Relaxed structures: P63/m Si3N4(10-10) on P312 SrGeTeO6(11-22)

3 cells of Si3N4(10-10) on 1 of SrGeTeO6(11-22), with [1-210] along [11-2-3]; the film is strained by +0.8% and −2.5% in the plane and +0.9% along its normal. The learned potential PET-MAD placed the film on the substrate, for up to three pairs of terminations. DFT then relaxed up to 6 Å on each side of the interface, with the rest of the substrate held and the rest of the film rigid, and the same atoms of each slab alone.

The interface (10 Ge, 72 N, 60 O, 54 Si, 10 Sr and 10 Te atoms), relaxed in r2SCAN+rVV10:
216
Lattice="7.4032 0 0 0 8.7767 0 0 0 51.2" pbc="T T F"
O 4.408 4.316 6.538
O 6.325 6.313 7.18
O 6.321 2.377 7.288
Sr 0.632 4.13 7.669
Ge 4.764 2.91 7.797
Te 4.669 5.773 7.759
O 2.878 2.709 7.934
O 2.758 6.025 7.936
O 2.386 8.747 8.228
O 5.087 4.357 8.97
Sr 6.616 0.054 9.06
O 4.623 7.197 9.073
O 4.685 1.592 9.174
Te 2.787 1.43 9.42
Ge 2.748 7.322 9.385
O 0.898 1.757 9.746
O 0.896 7.083 9.751
O 0.683 4.363 10.065
O 3.017 8.727 10.637
O 2.893 6.046 10.792
O 2.869 2.72 10.873
Te 1.021 5.855 11.245
Ge 1.032 2.925 11.262
Sr 4.68 4.371 11.382
O 6.597 2.761 11.667
O 6.557 6.04 11.697
O 6.367 8.755 11.897
O 1.404 4.375 12.435
O 1.166 1.677 12.689
O 1.15 7.113 12.705
Sr 3.002 0 13.106
Te 6.703 1.463 13.106
Ge 6.703 7.314 13.106
O 4.838 1.677 13.522
O 4.853 7.113 13.506
O 4.6 4.375 13.776
O 7.073 8.764 14.282
O 6.835 6.065 14.536
O 6.819 2.724 14.553
Ge 4.969 2.926 14.953
Sr 1.268 4.388 14.953
Te 4.969 5.851 14.953
O 3.119 2.724 15.353
O 3.104 6.065 15.369
O 2.865 8.764 15.623
O 5.339 4.375 16.129
O 5.1 1.677 16.383
O 5.085 7.113 16.4
Sr 6.937 0 16.8
Te 3.235 1.463 16.8
Ge 3.235 7.314 16.8
O 1.37 1.677 17.216
O 1.385 7.113 17.2
O 1.131 4.375 17.47
O 3.605 8.764 17.977
O 3.351 2.724 18.247
O 3.366 6.065 18.23
Ge 1.501 2.926 18.647
Sr 5.203 4.388 18.647
Te 1.501 5.851 18.647
O 7.054 2.724 19.047
O 7.039 6.065 19.063
O 6.8 8.764 19.317
O 1.848 4.373 19.846
O 1.633 1.664 20.07
O 1.591 7.132 20.108
Sr 3.478 0.009 20.427
Te 7.164 1.469 20.48
Ge 7.173 7.327 20.514
O 5.284 1.717 20.829
O 5.334 7.156 20.9
O 5.055 4.41 21.082
O 0.097 0.012 21.709
O 7.266 2.801 21.856
O 7.235 6.171 22.095
Ge 5.426 2.963 22.251
Te 5.326 5.852 22.317
O 3.357 6.135 22.322
Sr 1.647 4.274 22.495
O 3.571 2.716 22.685
O 3.337 8.763 22.916
O 5.653 4.385 23.472
O 5.634 1.672 23.552
O 5.069 7.012 23.93
Ge 3.216 7.103 23.855
Te 3.754 1.465 24.116
Sr 7.022 8.677 24.246
O 2.443 5.564 24.636
O 1.822 2.286 24.717
O 2.027 8.085 24.851
Si 2.259 5.344 26.267
Si 1.968 2.4 26.358
Si 2.072 8.217 26.51
N 5.502 0.844 26.742
N 2.911 3.809 26.762
N 0.686 5.323 26.93
N 2.931 6.81 26.925
N 0.396 8.212 26.922
N 2.722 0.946 26.981
N 0.37 2.436 26.977
N 5.6 4.548 27.027
N 5.613 6.111 27.051
Si 6.994 0.939 27.481
Si 7.171 3.961 27.499
Si 7.189 6.684 27.512
Si 4.253 0.925 27.835
Si 4.21 3.922 27.918
Si 4.254 6.711 27.998
N 4.288 2.421 28.797
N 4.286 8.227 28.839
N 3.993 5.298 28.949
N 7.123 0.936 29.225
N 7.174 3.878 29.248
N 7.188 6.787 29.251
Si 7.097 2.403 30.177
Si 7.093 5.326 30.207
Si 7.094 8.257 30.185
Si 4.149 2.401 30.552
Si 4.1 5.315 30.643
Si 4.146 8.249 30.577
N 3.343 0.939 31.019
N 3.359 3.832 31.112
N 3.36 6.804 31.112
N 5.728 2.403 31.227
N 5.716 5.331 31.236
N 5.73 8.25 31.236
N 1.017 2.397 31.28
N 1.024 5.325 31.29
N 1.019 8.253 31.282
Si 1.793 0.935 31.791
Si 1.793 3.861 31.791
Si 1.793 6.787 31.791
Si 5.939 2.406 32.954
Si 5.939 5.332 32.954
Si 5.939 8.257 32.954
N 2.013 0.94 33.501
N 6.714 0.943 33.461
N 2.013 3.865 33.501
N 6.714 3.869 33.461
N 2.013 6.791 33.501
N 6.714 6.795 33.461
N 4.39 2.406 33.703
N 4.39 5.332 33.703
N 4.39 8.257 33.703
Si 3.591 0.943 34.172
Si 3.591 3.869 34.172
Si 3.591 6.795 34.172
Si 0.65 0.941 34.545
Si 0.65 3.867 34.545
Si 0.65 6.793 34.545
N 0.603 2.405 35.488
N 0.603 5.33 35.488
N 0.603 8.256 35.488
N 3.429 0.938 35.898
N 3.429 3.864 35.898
N 3.429 6.789 35.898
Si 3.38 2.402 36.842
Si 3.38 5.327 36.842
Si 3.38 8.253 36.842
Si 0.437 2.4 37.215
Si 0.437 5.325 37.215
Si 0.437 8.251 37.215
N 7.042 0.938 37.68
N 7.042 3.863 37.68
N 7.042 6.789 37.68
N 2.016 2.406 37.885
N 4.72 2.398 37.924
N 2.016 5.331 37.885
N 4.72 5.324 37.924
N 4.72 8.25 37.924
N 2.016 8.257 37.885
Si 5.494 0.935 38.432
Si 5.494 3.861 38.432
Si 5.494 6.787 38.432
Si 2.237 2.406 39.596
Si 2.237 5.332 39.596
Si 2.237 8.257 39.596
N 3.028 0.943 40.024
N 3.028 3.868 40.024
N 3.028 6.794 40.024
N 5.773 0.942 40.148
N 5.773 3.868 40.148
N 5.773 6.793 40.148
N 0.746 2.405 40.496
N 0.746 5.331 40.496
N 0.746 8.256 40.496
Si 7.312 0.942 40.917
Si 7.312 3.867 40.917
Si 7.312 6.793 40.917
Si 4.35 0.942 41.101
Si 4.35 3.867 41.101
Si 4.35 6.793 41.101
N 4.277 2.405 41.984
N 4.277 5.33 41.984
N 4.277 8.256 41.984
N 7.117 0.942 42.713
N 7.117 3.868 42.713
N 7.117 6.793 42.713
Si 3.806 2.406 43.671
Si 6.518 2.405 43.689
Si 3.806 5.332 43.671
Si 6.518 5.331 43.689
Si 3.806 8.257 43.671
Si 6.518 8.256 43.689
N 2.838 0.944 43.827
N 2.838 3.869 43.827
N 2.838 6.795 43.827
Si 1.199 0.942 44.089
Si 1.199 3.868 44.089
Si 1.199 6.794 44.089
N 5.173 2.412 44.562
N 5.173 5.337 44.562
N 5.173 8.263 44.562
N 0.595 2.405 44.661
N 0.595 5.331 44.661
N 0.595 8.256 44.661

The strained slab of P63/m Si3N4(10-10) alone (72 N and 54 Si atoms), relaxed in r2SCAN+rVV10:
126
Lattice="7.4032 0 0 0 8.7767 0 0 0 32" pbc="T T F"
N 3.408 0.944 7.019
N 3.408 3.869 7.019
N 3.408 6.795 7.019
N 6.223 0.944 7.122
N 6.223 3.87 7.122
N 6.224 6.795 7.122
Si 2.787 2.406 7.564
Si 2.787 5.332 7.564
Si 2.787 8.258 7.564
N 1.159 2.407 7.855
N 1.159 5.332 7.855
N 1.158 8.258 7.856
Si 0.186 0.944 8.004
Si 4.886 0.944 8.002
Si 0.186 3.87 8.004
Si 4.886 3.869 8.002
Si 0.186 6.795 8.004
Si 4.886 6.795 8.002
N 4.3 2.407 8.974
N 4.3 5.332 8.974
N 4.3 8.258 8.974
N 7.134 0.944 9.701
N 7.135 3.87 9.701
N 7.134 6.796 9.701
Si 7.064 2.407 10.588
Si 7.063 5.333 10.588
Si 7.063 8.258 10.588
Si 4.105 2.408 10.769
Si 4.105 5.333 10.769
Si 4.105 8.259 10.769
N 3.265 0.945 11.196
N 3.265 3.87 11.196
N 3.265 6.796 11.196
N 5.641 2.409 11.546
N 5.641 5.335 11.546
N 5.641 8.26 11.546
N 0.981 2.406 11.673
N 0.981 5.332 11.673
N 0.98 8.258 11.673
Si 1.772 0.943 12.096
Si 1.772 3.869 12.096
Si 1.772 6.794 12.096
Si 5.918 2.414 13.259
Si 5.918 5.339 13.259
Si 5.918 8.265 13.259
N 1.993 0.948 13.806
N 6.694 0.951 13.767
N 1.993 3.873 13.806
N 6.694 3.877 13.767
N 1.993 6.799 13.806
N 6.694 6.802 13.767
N 4.369 2.414 14.009
N 4.369 5.339 14.009
N 4.369 8.265 14.009
Si 3.571 0.951 14.477
Si 3.571 3.877 14.477
Si 3.571 6.802 14.477
Si 0.63 0.949 14.85
Si 0.63 3.875 14.85
Si 0.63 6.8 14.85
N 0.583 2.412 15.793
N 0.583 5.338 15.793
N 0.583 8.263 15.793
N 3.409 0.946 16.203
N 3.409 3.871 16.203
N 3.409 6.797 16.203
Si 3.359 2.409 17.147
Si 3.359 5.335 17.147
Si 3.359 8.261 17.147
Si 0.417 2.407 17.52
Si 0.417 5.333 17.52
Si 0.417 8.258 17.52
N 7.021 0.945 17.985
N 7.021 3.871 17.985
N 7.021 6.796 17.985
N 1.996 2.413 18.19
N 4.7 2.406 18.229
N 1.996 5.339 18.19
N 4.7 5.332 18.229
N 1.996 8.264 18.19
N 4.7 8.257 18.229
Si 5.474 0.943 18.738
Si 5.474 3.869 18.738
Si 5.474 6.794 18.738
Si 2.217 2.414 19.901
Si 2.217 5.339 19.901
Si 2.217 8.265 19.901
N 3.007 0.95 20.329
N 3.007 3.876 20.329
N 3.007 6.801 20.329
N 5.752 0.95 20.453
N 5.752 3.875 20.453
N 5.752 6.801 20.453
N 0.726 2.413 20.801
N 0.726 5.338 20.801
N 0.726 8.264 20.801
Si 7.292 0.949 21.222
Si 7.292 3.875 21.222
Si 7.292 6.801 21.222
Si 4.329 0.949 21.406
Si 4.329 3.875 21.406
Si 4.329 6.8 21.406
N 4.257 2.412 22.29
N 4.257 5.338 22.29
N 4.257 8.264 22.29
N 7.097 0.95 23.018
N 7.097 3.876 23.018
N 7.097 6.801 23.018
Si 3.785 2.414 23.976
Si 6.498 2.413 23.994
Si 3.785 5.34 23.976
Si 6.498 5.338 23.994
Si 3.785 8.265 23.976
Si 6.498 8.264 23.994
N 2.817 0.952 24.132
N 2.817 3.877 24.132
N 2.817 6.803 24.132
Si 1.179 0.95 24.394
Si 1.179 3.876 24.394
Si 1.179 6.801 24.394
N 5.152 2.419 24.867
N 5.152 5.345 24.867
N 5.152 8.27 24.867
N 0.575 2.413 24.966
N 0.575 5.338 24.966
N 0.575 8.264 24.966
